Relaxed structures from a DFT study of these cases:
- tris(dimethylamino)(methyl)silane adsorbed on bare Mo(110)
- the reaction SiMe(NMe2)3 → SiMe(NMe2)2* + NMe2* (SiMe(NMe2)3 = tris(dimethylamino)(methyl)silane) on bare Mo(110)
- the reaction SiMe(NMe2)3 → C7H20N3Si* + H* (by C-H scission; SiMe(NMe2)3 = tris(dimethylamino)(methyl)silane) on bare Mo(110)

They can include metastable forms and reference structures, such as a clean host or a free molecule. Learned potentials proposed many of the starting structures, and made any amorphous part.

A slab (C7H21Mo64N3Si), relaxed in r2SCAN+rVV10 with the first 32 atoms held:
96
Lattice="10.8912 0 0 -3.6304 10.2683 0 0 0 27.5" pbc="T T F"
Mo 0.908 1.284 6
Mo 3.63 1.284 6
Mo 6.353 1.284 6
Mo 9.076 1.284 6
Mo 0 3.851 6
Mo 2.723 3.851 6
Mo 5.446 3.851 6
Mo 8.168 3.851 6
Mo -0.908 6.418 6
Mo 1.815 6.418 6
Mo 4.538 6.418 6
Mo 7.261 6.418 6
Mo -1.815 8.985 6
Mo 0.908 8.985 6
Mo 3.63 8.985 6
Mo 6.353 8.985 6
Mo 0 0 8.223
Mo 2.723 0 8.223
Mo 5.446 0 8.223
Mo 8.168 0 8.223
Mo -0.908 2.567 8.223
Mo 1.815 2.567 8.223
Mo 4.538 2.567 8.223
Mo 7.261 2.567 8.223
Mo -1.815 5.134 8.223
Mo 0.908 5.134 8.223
Mo 3.63 5.134 8.223
Mo 6.353 5.134 8.223
Mo -2.723 7.701 8.223
Mo 0 7.701 8.223
Mo 2.723 7.701 8.223
Mo 5.446 7.701 8.223
Mo 3.631 1.285 10.45
Mo 6.356 1.281 10.449
Mo 0.003 3.848 10.449
Mo 8.167 3.852 10.443
Mo 4.536 6.414 10.446
Mo 7.26 6.418 10.446
Mo 0.905 8.987 10.447
Mo 0.91 1.285 10.452
Mo 9.078 1.284 10.458
Mo 2.705 3.864 10.47
Mo 5.427 3.863 10.457
Mo -0.89 6.407 10.461
Mo 1.83 6.403 10.468
Mo -1.812 8.984 10.452
Mo 3.629 8.986 10.453
Mo 6.352 8.984 10.459
Mo 2.751 7.733 12.54
Mo 5.45 0.01 12.59
Mo 8.164 0.012 12.598
Mo 9.967 2.546 12.565
Mo 1.797 2.556 12.594
Mo 4.55 2.56 12.554
Mo 7.262 2.557 12.586
Mo 6.357 5.141 12.558
Mo 9.051 5.125 12.558
Mo -0.016 7.722 12.584
Mo 5.465 7.707 12.584
Mo 8.159 7.708 12.588
Mo -3.627 10.257 12.597
Mo -0.904 10.261 12.578
Mo 0.918 5.126 12.698
Mo 3.622 5.141 12.741
H 2.421 2.348 14.837
H -0.33 7.214 14.837
H -1.41 5.243 15.129
N 0.7 5.379 15.055
H 1.427 7.392 15.136
N 3.67 5.14 15.191
H 5.105 6.68 15.203
H 4.522 3.172 15.256
H -0.582 3.681 15.266
H 5.68 4.498 15.329
C 0.542 6.811 15.394
H 3.458 7.261 15.415
C -0.54 4.728 15.562
C 4.695 4.167 15.669
C 4.146 6.459 15.683
C 2.002 2.746 15.778
H 0.994 2.345 15.885
Si 2.099 4.596 15.886
H 0.298 6.949 16.454
H 2.63 2.293 16.55
H -0.609 4.817 16.656
H 4.697 4.113 16.769
H 4.298 6.438 16.768
H 2.33 7.085 17.441
N 2.016 4.992 17.569
H 1.491 3.033 18.174
C 2.13 6.31 18.174
C 1.664 4.02 18.593
H 1.202 6.577 18.699
H 2.94 6.329 18.915
H 0.748 4.326 19.116
H 2.459 3.938 19.346

A slab (C7H21Mo64N3Si), relaxed in r2SCAN+rVV10 with the first 32 atoms held:
96
Lattice="10.8912 0 0 -3.6304 10.2683 0 0 0 27.5" pbc="T T F"
Mo 0.908 1.284 6
Mo 3.63 1.284 6
Mo 6.353 1.284 6
Mo 9.076 1.284 6
Mo 0 3.851 6
Mo 2.723 3.851 6
Mo 5.446 3.851 6
Mo 8.168 3.851 6
Mo -0.908 6.418 6
Mo 1.815 6.418 6
Mo 4.538 6.418 6
Mo 7.261 6.418 6
Mo -1.815 8.985 6
Mo 0.908 8.985 6
Mo 3.63 8.985 6
Mo 6.353 8.985 6
Mo 0 0 8.223
Mo 2.723 0 8.223
Mo 5.446 0 8.223
Mo 8.168 0 8.223
Mo -0.908 2.567 8.223
Mo 1.815 2.567 8.223
Mo 4.538 2.567 8.223
Mo 7.261 2.567 8.223
Mo -1.815 5.134 8.223
Mo 0.908 5.134 8.223
Mo 3.63 5.134 8.223
Mo 6.353 5.134 8.223
Mo -2.723 7.701 8.223
Mo 0 7.701 8.223
Mo 2.723 7.701 8.223
Mo 5.446 7.701 8.223
Mo 3.634 1.282 10.442
Mo 9.076 1.285 10.444
Mo 5.44 3.851 10.442
Mo 1.815 6.413 10.447
Mo 4.539 6.415 10.446
Mo -1.813 8.982 10.443
Mo 6.354 8.986 10.448
Mo 0.89 1.296 10.455
Mo 6.354 1.284 10.455
Mo 8.188 3.841 10.463
Mo -0.022 3.86 10.471
Mo 2.703 3.861 10.459
Mo -0.89 6.405 10.467
Mo 7.274 6.409 10.456
Mo 0.908 8.987 10.451
Mo 3.632 8.986 10.458
Mo 1.827 2.553 12.544
Mo 5.439 0.011 12.594
Mo 7.257 2.534 12.551
Mo 4.534 2.559 12.577
Mo 3.639 5.14 12.581
Mo 6.31 5.138 12.558
Mo 0.007 7.731 12.562
Mo 2.753 7.712 12.564
Mo 5.441 7.703 12.596
Mo 8.155 7.723 12.569
Mo -0.893 10.264 12.577
Mo 4.542 10.256 12.592
Mo 7.254 10.255 12.552
Mo 9.971 2.573 12.746
Mo 0.924 5.142 12.721
Mo 9.067 5.128 12.689
H 1.501 2.326 14.891
H 7.44 3.513 14.941
H 0.073 7.27 14.862
H 6.624 5.075 15.05
N 8.723 5.219 15.018
N -0.62 2.574 15.107
N 0.883 5.296 15.081
H 0.602 0.869 15.274
H 7.554 6.935 15.298
H 1.783 7.183 15.28
H -1.622 7.28 15.289
C 7.492 4.495 15.405
H 2.947 5.435 15.437
H 9.351 0.741 15.535
C 0.665 1.941 15.483
H 2.351 3.792 15.533
Si -0.633 4.361 15.459
C 0.808 6.726 15.463
C 8.531 6.564 15.627
H 8.248 2.09 15.654
C 2.109 4.817 15.78
C 9.262 1.779 15.864
H 0.894 2.085 16.549
H 7.394 4.403 16.497
H 0.549 6.86 16.523
H 8.534 6.508 16.723
H 9.452 1.833 16.943
H 2.008 4.931 16.867
C -0.668 4.393 17.352
H 9.246 4.098 17.741
H 0.065 3.714 17.791
H -0.455 5.387 17.75

A slab (C7H21Mo64N3Si), relaxed in r2SCAN+rVV10 with the first 32 atoms held:
96
Lattice="10.8912 0 0 -3.6304 10.2683 0 0 0 27.5" pbc="T T F"
Mo 0.908 1.284 6
Mo 3.63 1.284 6
Mo 6.353 1.284 6
Mo 9.076 1.284 6
Mo 0 3.851 6
Mo 2.723 3.851 6
Mo 5.446 3.851 6
Mo 8.168 3.851 6
Mo -0.908 6.418 6
Mo 1.815 6.418 6
Mo 4.538 6.418 6
Mo 7.261 6.418 6
Mo -1.815 8.985 6
Mo 0.908 8.985 6
Mo 3.63 8.985 6
Mo 6.353 8.985 6
Mo 0 0 8.223
Mo 2.723 0 8.223
Mo 5.446 0 8.223
Mo 8.168 0 8.223
Mo -0.908 2.567 8.223
Mo 1.815 2.567 8.223
Mo 4.538 2.567 8.223
Mo 7.261 2.567 8.223
Mo -1.815 5.134 8.223
Mo 0.908 5.134 8.223
Mo 3.63 5.134 8.223
Mo 6.353 5.134 8.223
Mo -2.723 7.701 8.223
Mo 0 7.701 8.223
Mo 2.723 7.701 8.223
Mo 5.446 7.701 8.223
Mo 0.906 1.282 10.446
Mo 6.354 1.281 10.449
Mo 2.723 3.853 10.443
Mo -0.909 6.411 10.447
Mo 1.816 6.417 10.446
Mo 3.636 8.981 10.448
Mo 6.351 8.986 10.441
Mo 3.627 1.286 10.456
Mo 9.071 1.291 10.453
Mo 5.456 3.845 10.46
Mo -0.021 3.861 10.461
Mo 8.151 3.862 10.473
Mo 4.556 6.405 10.46
Mo 7.273 6.401 10.475
Mo -1.817 8.987 10.451
Mo 0.907 8.985 10.457
Mo -2.694 7.745 12.531
Mo 0.002 0.017 12.589
Mo 2.716 0.016 12.591
Mo 4.502 2.549 12.557
Mo 7.252 2.538 12.626
Mo -0.894 2.566 12.561
Mo 1.811 2.561 12.593
Mo 0.916 5.139 12.563
Mo 3.611 5.119 12.565
Mo 0.024 7.706 12.58
Mo 2.716 7.7 12.587
Mo 5.428 7.72 12.593
Mo 1.808 10.246 12.576
Mo 4.549 10.248 12.568
Mo 6.367 5.14 12.696
Mo -1.808 5.162 12.742
H 6.371 2.744 14.617
H 7.864 1.726 14.85
H 5.079 7.254 14.779
H 6.839 7.521 15.042
N 6.179 5.48 15.147
H -0.314 6.953 15.076
H 4.08 5.284 15.222
N -1.716 5.379 15.188
H -1.984 7.506 15.247
H 0.303 4.752 15.26
C 7.039 2.265 15.368
H -0.864 3.432 15.394
C 5.976 6.934 15.354
H 4.94 3.768 15.52
C -1.272 6.744 15.568
C -0.659 4.46 15.694
C 4.959 4.837 15.707
H 6.418 1.501 15.851
Si 7.643 4.916 16.02
N 7.516 3.24 16.313
H 5.735 7.17 16.399
H -1.118 6.828 16.651
H -0.571 4.516 16.79
H 4.877 5.019 16.788
H 9.02 1.995 17.134
C 8.156 2.595 17.45
H 7.598 6.83 17.632
C 7.668 5.745 17.701
H 7.446 1.924 17.946
H 8.498 3.324 18.182
H 6.829 5.39 18.303
H 8.583 5.525 18.254

A slab (C7H21Mo64N3Si), relaxed in r2SCAN+rVV10 with the first 32 atoms held:
96
Lattice="10.8912 0 0 -3.6304 10.2683 0 0 0 27.5" pbc="T T F"
Mo 0.908 1.284 6
Mo 3.63 1.284 6
Mo 6.353 1.284 6
Mo 9.076 1.284 6
Mo 0 3.851 6
Mo 2.723 3.851 6
Mo 5.446 3.851 6
Mo 8.168 3.851 6
Mo -0.908 6.418 6
Mo 1.815 6.418 6
Mo 4.538 6.418 6
Mo 7.261 6.418 6
Mo -1.815 8.985 6
Mo 0.908 8.985 6
Mo 3.63 8.985 6
Mo 6.353 8.985 6
Mo 0 0 8.223
Mo 2.723 0 8.223
Mo 5.446 0 8.223
Mo 8.168 0 8.223
Mo -0.908 2.567 8.223
Mo 1.815 2.567 8.223
Mo 4.538 2.567 8.223
Mo 7.261 2.567 8.223
Mo -1.815 5.134 8.223
Mo 0.908 5.134 8.223
Mo 3.63 5.134 8.223
Mo 6.353 5.134 8.223
Mo -2.723 7.701 8.223
Mo 0 7.701 8.223
Mo 2.723 7.701 8.223
Mo 5.446 7.701 8.223
Mo 3.636 1.281 10.447
Mo -0.005 3.855 10.449
Mo 8.168 3.851 10.441
Mo -0.898 6.411 10.447
Mo 0.908 8.985 10.444
Mo 0.906 1.279 10.456
Mo 6.35 1.287 10.45
Mo 9.072 1.288 10.454
Mo 2.726 3.862 10.463
Mo 5.431 3.861 10.469
Mo 1.828 6.407 10.467
Mo 4.538 6.42 10.462
Mo 7.255 6.419 10.452
Mo -1.813 8.982 10.454
Mo 3.635 8.977 10.459
Mo 6.349 8.986 10.456
Mo 1.805 2.521 12.534
Mo 0.003 0.014 12.576
Mo 5.442 0.006 12.585
Mo 8.166 0.021 12.584
Mo 4.539 2.549 12.592
Mo 7.264 2.563 12.593
Mo 9.958 2.563 12.584
Mo 0.878 5.133 12.622
Mo 6.367 5.118 12.562
Mo 9.069 5.128 12.581
Mo -2.693 7.698 12.565
Mo 0.001 7.711 12.58
Mo 2.723 7.719 12.573
Mo 5.455 7.733 12.635
Mo -0.898 10.251 12.592
Mo 3.635 5.141 12.698
H 6.411 7.351 14.492
H 1.3 4.054 14.551
H 3.283 2.805 14.89
H 1.237 5.817 14.987
H 2.607 8.048 15.178
H 5.013 8.33 15.163
C 1.644 4.838 15.275
N 3.111 4.877 15.303
C 5.838 7.663 15.429
H 4.752 3.564 15.537
C 3.664 3.543 15.617
H 6.92 5.145 15.551
H 6.586 8.25 15.978
N 5.404 6.505 16.144
H 1.169 4.545 16.219
C 2.722 7.674 16.205
Si 3.753 6.142 16.407
C 6.489 5.594 16.461
H 3.387 3.189 16.616
H 1.713 7.511 16.595
H 3.166 8.487 16.787
H 7.299 6.127 16.975
H 6.135 4.793 17.109
H 2.071 4.22 17.887
N 3.721 5.529 18.024
C 2.623 4.797 18.624
H 5.289 6.804 18.607
H 1.91 5.461 19.136
C 4.487 6.219 19.052
H 3.004 4.09 19.371
H 3.856 6.897 19.645
H 4.932 5.494 19.745

A slab (C7H21Mo64N3Si), relaxed in r2SCAN+rVV10 with the first 32 atoms held:
96
Lattice="10.8912 0 0 -3.6304 10.2683 0 0 0 27.5" pbc="T T F"
Mo 0.908 1.284 6
Mo 3.63 1.284 6
Mo 6.353 1.284 6
Mo 9.076 1.284 6
Mo 0 3.851 6
Mo 2.723 3.851 6
Mo 5.446 3.851 6
Mo 8.168 3.851 6
Mo -0.908 6.418 6
Mo 1.815 6.418 6
Mo 4.538 6.418 6
Mo 7.261 6.418 6
Mo -1.815 8.985 6
Mo 0.908 8.985 6
Mo 3.63 8.985 6
Mo 6.353 8.985 6
Mo 0 0 8.223
Mo 2.723 0 8.223
Mo 5.446 0 8.223
Mo 8.168 0 8.223
Mo -0.908 2.567 8.223
Mo 1.815 2.567 8.223
Mo 4.538 2.567 8.223
Mo 7.261 2.567 8.223
Mo -1.815 5.134 8.223
Mo 0.908 5.134 8.223
Mo 3.63 5.134 8.223
Mo 6.353 5.134 8.223
Mo -2.723 7.701 8.223
Mo 0 7.701 8.223
Mo 2.723 7.701 8.223
Mo 5.446 7.701 8.223
Mo 3.633 1.285 10.45
Mo -0.002 3.854 10.448
Mo -0.906 6.418 10.447
Mo 7.261 6.411 10.449
Mo 0.912 8.98 10.449
Mo 3.628 8.988 10.444
Mo 0.904 1.285 10.457
Mo 6.345 1.291 10.454
Mo 9.075 1.281 10.452
Mo 2.733 3.846 10.462
Mo 8.166 3.849 10.452
Mo 5.429 3.864 10.473
Mo 1.833 6.405 10.464
Mo 4.535 6.413 10.46
Mo -1.815 8.986 10.458
Mo 6.353 8.985 10.458
Mo 5.472 7.739 12.541
Mo 8.167 0.018 12.592
Mo 10.886 0.002 12.597
Mo 1.779 2.54 12.551
Mo 4.528 2.552 12.641
Mo 7.282 2.562 12.569
Mo 9.973 2.561 12.599
Mo -1.807 5.136 12.577
Mo 0.888 5.119 12.571
Mo 6.369 5.159 12.605
Mo -2.704 7.702 12.588
Mo -0.017 7.702 12.584
Mo 2.713 7.717 12.594
Mo -0.914 10.241 12.579
Mo 1.822 10.253 12.565
Mo 3.635 5.138 12.711
H 3.554 2.793 14.708
H 5.152 1.923 14.768
H 2.337 7.291 14.762
H 6.778 5.056 14.919
H 1.239 5.301 15.085
H 4.107 7.471 15.094
N 3.353 5.466 15.17
H 6.297 6.734 15.279
C 4.303 2.333 15.382
C 3.201 6.928 15.365
H 2.062 3.795 15.535
C 2.08 4.875 15.655
C 6.323 5.718 15.681
H 3.816 1.456 15.825
Si 4.723 4.975 16.26
N 4.758 3.266 16.368
H 2.932 7.173 16.402
H 7.048 5.711 16.502
H 6.62 2.315 16.723
H 1.908 5.126 16.71
C 5.734 2.664 17.269
H 5.523 7.328 17.584
H 5.294 1.803 17.786
N 4.45 5.539 17.859
H 6.052 3.386 18.023
C 4.934 6.816 18.344
H 3.32 3.877 18.449
H 4.104 7.48 18.626
C 3.642 4.843 18.839
H 2.749 5.422 19.114
H 5.566 6.686 19.233
H 4.213 4.667 19.761

A slab (C7H21Mo64N3Si), relaxed in r2SCAN+rVV10 with the first 32 atoms held:
96
Lattice="10.8912 0 0 -3.6304 10.2683 0 0 0 27.5" pbc="T T F"
Mo 0.908 1.284 6
Mo 3.63 1.284 6
Mo 6.353 1.284 6
Mo 9.076 1.284 6
Mo 0 3.851 6
Mo 2.723 3.851 6
Mo 5.446 3.851 6
Mo 8.168 3.851 6
Mo -0.908 6.418 6
Mo 1.815 6.418 6
Mo 4.538 6.418 6
Mo 7.261 6.418 6
Mo -1.815 8.985 6
Mo 0.908 8.985 6
Mo 3.63 8.985 6
Mo 6.353 8.985 6
Mo 0 0 8.223
Mo 2.723 0 8.223
Mo 5.446 0 8.223
Mo 8.168 0 8.223
Mo -0.908 2.567 8.223
Mo 1.815 2.567 8.223
Mo 4.538 2.567 8.223
Mo 7.261 2.567 8.223
Mo -1.815 5.134 8.223
Mo 0.908 5.134 8.223
Mo 3.63 5.134 8.223
Mo 6.353 5.134 8.223
Mo -2.723 7.701 8.223
Mo 0 7.701 8.223
Mo 2.723 7.701 8.223
Mo 5.446 7.701 8.223
Mo 3.627 1.284 10.449
Mo 9.073 1.281 10.444
Mo 5.448 3.85 10.442
Mo 8.168 3.849 10.446
Mo -1.813 8.983 10.447
Mo 0.909 1.283 10.453
Mo 6.371 1.269 10.457
Mo 0.001 3.849 10.459
Mo 2.724 3.852 10.458
Mo -0.91 6.419 10.451
Mo 1.814 6.42 10.452
Mo 4.534 6.421 10.453
Mo 7.245 6.429 10.46
Mo 0.911 8.985 10.452
Mo 3.646 8.972 10.47
Mo 6.335 8.993 10.47
Mo 0.022 0.039 12.54
Mo 2.73 0.006 12.592
Mo 5.432 0.009 12.557
Mo -0.908 2.588 12.582
Mo 1.828 2.567 12.597
Mo 4.531 2.562 12.586
Mo 7.266 2.573 12.559
Mo -1.807 5.127 12.587
Mo 0.894 5.131 12.595
Mo 3.617 5.106 12.56
Mo 6.35 5.106 12.559
Mo -2.699 7.691 12.589
Mo -0.011 7.702 12.577
Mo 2.708 7.685 12.605
Mo 5.448 7.704 12.688
Mo 4.545 10.267 12.739
H 2.856 7.116 14.766
H 7.807 7.185 14.806
N 8.168 0.043 15.136
N 5.756 7.589 15.107
H 6.04 0.279 15.244
H 9.231 1.86 15.239
H 6.285 5.543 15.167
H 7.447 8.906 15.156
H 6.968 1.775 15.309
H 4.548 5.835 15.336
H 10.263 0.44 15.356
C 7.175 7.881 15.4
C 6.949 0.734 15.643
C 5.532 6.207 15.615
C 2.868 7.801 15.64
H 2.008 8.464 15.557
C 9.301 0.852 15.661
Si 4.508 8.65 15.844
H 7.426 7.663 16.444
H 2.689 7.117 16.475
H 6.921 0.717 16.743
H 5.651 6.169 16.707
H 9.253 0.925 16.754
N 4.772 8.785 17.548
H 6.814 9.334 17.514
H 2.728 8.56 18.038
C 6.023 9.095 18.218
C 3.695 8.681 18.52
H 6.362 8.255 18.84
H 5.902 9.963 18.88
H 3.646 9.589 19.136
H 3.848 7.831 19.199

A slab (C7H21Mo64N3Si), relaxed in r2SCAN+rVV10 with the first 32 atoms held:
96
Lattice="10.8912 0 0 -3.6304 10.2683 0 0 0 27.5" pbc="T T F"
Mo 0.908 1.284 6
Mo 3.63 1.284 6
Mo 6.353 1.284 6
Mo 9.076 1.284 6
Mo 0 3.851 6
Mo 2.723 3.851 6
Mo 5.446 3.851 6
Mo 8.168 3.851 6
Mo -0.908 6.418 6
Mo 1.815 6.418 6
Mo 4.538 6.418 6
Mo 7.261 6.418 6
Mo -1.815 8.985 6
Mo 0.908 8.985 6
Mo 3.63 8.985 6
Mo 6.353 8.985 6
Mo 0 0 8.223
Mo 2.723 0 8.223
Mo 5.446 0 8.223
Mo 8.168 0 8.223
Mo -0.908 2.567 8.223
Mo 1.815 2.567 8.223
Mo 4.538 2.567 8.223
Mo 7.261 2.567 8.223
Mo -1.815 5.134 8.223
Mo 0.908 5.134 8.223
Mo 3.63 5.134 8.223
Mo 6.353 5.134 8.223
Mo -2.723 7.701 8.223
Mo 0 7.701 8.223
Mo 2.723 7.701 8.223
Mo 5.446 7.701 8.223
Mo 3.632 1.281 10.449
Mo 5.447 3.846 10.447
Mo 8.175 3.826 10.448
Mo -0.901 6.428 10.441
Mo 1.817 6.416 10.447
Mo 7.267 6.406 10.438
Mo 0.91 8.99 10.44
Mo 3.631 8.985 10.447
Mo 0.888 1.306 10.462
Mo 6.348 1.284 10.456
Mo 9.093 1.278 10.462
Mo -0.012 3.86 10.452
Mo 2.707 3.866 10.467
Mo 4.538 6.414 10.455
Mo -1.83 8.993 10.457
Mo 6.372 8.979 10.467
Mo 0.016 7.717 12.544
Mo 2.75 0.022 12.55
Mo 5.46 0.001 12.584
Mo 1.814 2.572 12.558
Mo 4.539 2.58 12.585
Mo 7.245 2.581 12.574
Mo 3.643 5.12 12.575
Mo 6.365 5.129 12.579
Mo -1.825 5.187 12.584
Mo 2.717 7.714 12.568
Mo 5.423 7.681 12.562
Mo 4.517 10.25 12.558
Mo -0.885 2.516 12.73
Mo 0.916 5.138 12.733
Mo -2.688 7.736 12.678
Mo 7.224 10.219 12.695
N 7.707 8.93 14.457
Si -0.889 4.528 14.827
H 5.719 8.171 14.761
H -1.248 9.772 14.835
N 9.796 2.707 15.027
H 7.688 3.028 15.006
N 0.866 5.076 15.037
H 2.046 3.316 15.201
H 0.165 7.074 15.219
H 8.206 1.345 15.297
C 6.648 8.387 15.316
H 0.817 1.882 15.419
H 1.907 6.863 15.44
C -2.07 9.256 15.354
C 8.435 2.395 15.507
H 2.863 4.807 15.619
C 0.929 6.42 15.648
C 1.908 4.275 15.696
H 10.344 0.862 15.828
C -0.183 1.891 15.84
H 6.973 7.463 15.809
H -1.641 8.352 15.806
H 6.351 9.107 16.093
H -2.4 9.91 16.172
H 8.082 4.967 16.351
C -1.745 5.201 16.382
H -1.657 6.286 16.439
H 8.344 2.572 16.587
H 0.778 6.365 16.734
H 1.677 4.115 16.759
H -0.152 2.24 16.882
H -1.322 4.777 17.301

A slab (C7H21Mo64N3Si), relaxed in r2SCAN+rVV10 with the first 32 atoms held:
96
Lattice="10.8912 0 0 -3.6304 10.2683 0 0 0 27.5" pbc="T T F"
Mo 0.908 1.284 6
Mo 3.63 1.284 6
Mo 6.353 1.284 6
Mo 9.076 1.284 6
Mo 0 3.851 6
Mo 2.723 3.851 6
Mo 5.446 3.851 6
Mo 8.168 3.851 6
Mo -0.908 6.418 6
Mo 1.815 6.418 6
Mo 4.538 6.418 6
Mo 7.261 6.418 6
Mo -1.815 8.985 6
Mo 0.908 8.985 6
Mo 3.63 8.985 6
Mo 6.353 8.985 6
Mo 0 0 8.223
Mo 2.723 0 8.223
Mo 5.446 0 8.223
Mo 8.168 0 8.223
Mo -0.908 2.567 8.223
Mo 1.815 2.567 8.223
Mo 4.538 2.567 8.223
Mo 7.261 2.567 8.223
Mo -1.815 5.134 8.223
Mo 0.908 5.134 8.223
Mo 3.63 5.134 8.223
Mo 6.353 5.134 8.223
Mo -2.723 7.701 8.223
Mo 0 7.701 8.223
Mo 2.723 7.701 8.223
Mo 5.446 7.701 8.223
Mo 0.916 1.284 10.448
Mo 9.08 1.29 10.447
Mo 5.446 3.843 10.443
Mo 8.159 3.853 10.444
Mo 1.811 6.398 10.436
Mo -1.824 8.99 10.44
Mo 3.643 1.278 10.452
Mo 6.365 1.277 10.46
Mo 0.002 3.85 10.461
Mo 2.731 3.85 10.453
Mo -0.914 6.421 10.457
Mo 4.53 6.42 10.455
Mo 7.24 6.43 10.456
Mo 0.915 8.986 10.458
Mo 3.641 8.974 10.475
Mo 6.338 8.993 10.453
Mo -0.879 2.614 12.542
Mo 8.22 0.058 12.635
Mo 4.546 2.541 12.584
Mo 1.825 2.559 12.588
Mo 7.244 2.597 12.587
Mo 0.928 5.124 12.595
Mo 3.614 5.13 12.577
Mo 6.364 5.128 12.561
Mo 9.064 5.141 12.623
Mo -0.071 7.693 12.574
Mo 2.745 7.736 12.617
Mo 8.121 7.726 12.57
Mo 1.76 10.221 12.636
Mo -3.6 10.266 12.59
Mo -0.922 10.261 12.59
Mo 5.421 7.664 12.737
H -0.356 6.028 13.719
C 2.369 8.784 14.604
H 1.868 9.783 14.744
H 6.82 9.998 14.9
N 8.369 0.19 15.01
H 10.051 1.455 15.099
H 7.934 2.256 15.117
H 3.317 6.291 15.084
N 5.064 7.538 15.131
H 1.652 8.105 15.083
H 4.863 5.429 15.196
C 9.77 0.439 15.396
H 6.525 1.212 15.386
H 6.877 6.523 15.442
C 4.314 6.314 15.537
Si 3.963 8.917 15.518
C 7.59 1.319 15.583
H 7.02 8.262 15.622
C 6.372 7.415 15.825
H 9.927 0.354 16.479
H 4.208 6.273 16.63
H 7.756 1.395 16.666
H 6.233 7.297 16.905
H 1.583 8.917 17.059
N 3.683 8.954 17.221
C 2.359 9.016 17.815
H 5.705 9.126 17.808
C 4.705 9.131 18.235
H 2.206 9.972 18.336
H 2.225 8.214 18.553
H 4.573 10.083 18.77
H 4.66 8.329 18.986
